Relaxed crystal structures

Sc2GeBr2 (R-3m), relaxed in r2SCAN+rVV10:
{"group": "R-3m", "cell": {"a": 3.855, "c": 28.653}, "sites": [["Sc", "6c", 0, 0, 0.3861], ["Ge", "3a", 0, 0, 0], ["Br", "6c", 0, 0, 0.222]]}

La2GeI2 (R-3m), relaxed in r2SCAN+rVV10:
{"group": "R-3m", "cell": {"a": 4.47, "c": 32.493}, "sites": [["La", "6c", 0, 0, 0.3851], ["Ge", "3a", 0, 0, 0], ["I", "6c", 0, 0, 0.2183]]}

Y2CAt2 (R-3m), relaxed in r2SCAN+rVV10:
{"group": "R-3m", "cell": {"a": 3.904, "c": 32.12}, "sites": [["Y", "6c", 0, 0, 0.3738], ["C", "3a", 0, 0, 0], ["At", "6c", 0, 0, 0.2227]]}

Lu2CCl2 (P-3m1), relaxed in r2SCAN+rVV10:
{"group": "P-3m1", "cell": {"a": 3.578, "c": 9.058}, "sites": [["Lu", "2d", "1/3", "2/3", 0.1424], ["C", "1a", 0, 0, 0], ["Cl", "2d", "1/3", "2/3", 0.6677]]}

Sc2CCl2 (R3m), relaxed in r2SCAN+rVV10:
{"group": "R3m", "cell": {"a": 3.401, "c": 27.247}, "sites": [["Sc", "3a", 0, 0, 0.3833], ["Sc", "3a", 0, 0, 0.2852], ["C", "3a", 0, 0, 0.0009], ["Cl", "3a", 0, 0, 0.7778], ["Cl", "3a", 0, 0, 0.5574]]}

La2GeCl2 (R-3m), relaxed in r2SCAN+rVV10:
{"group": "R-3m", "cell": {"a": 4.364, "c": 27.834}, "sites": [["La", "6c", 0, 0, 0.3952], ["Ge", "3a", 0, 0, 0], ["Cl", "6c", 0, 0, 0.2158]]}

La2GeCl2 (P-3m1), relaxed in r2SCAN+rVV10:
{"group": "P-3m1", "cell": {"a": 4.48, "c": 8.29}, "sites": [["La", "2d", "1/3", "2/3", 0.2038], ["Ge", "1a", 0, 0, 0], ["Cl", "2d", "1/3", "2/3", 0.626]]}
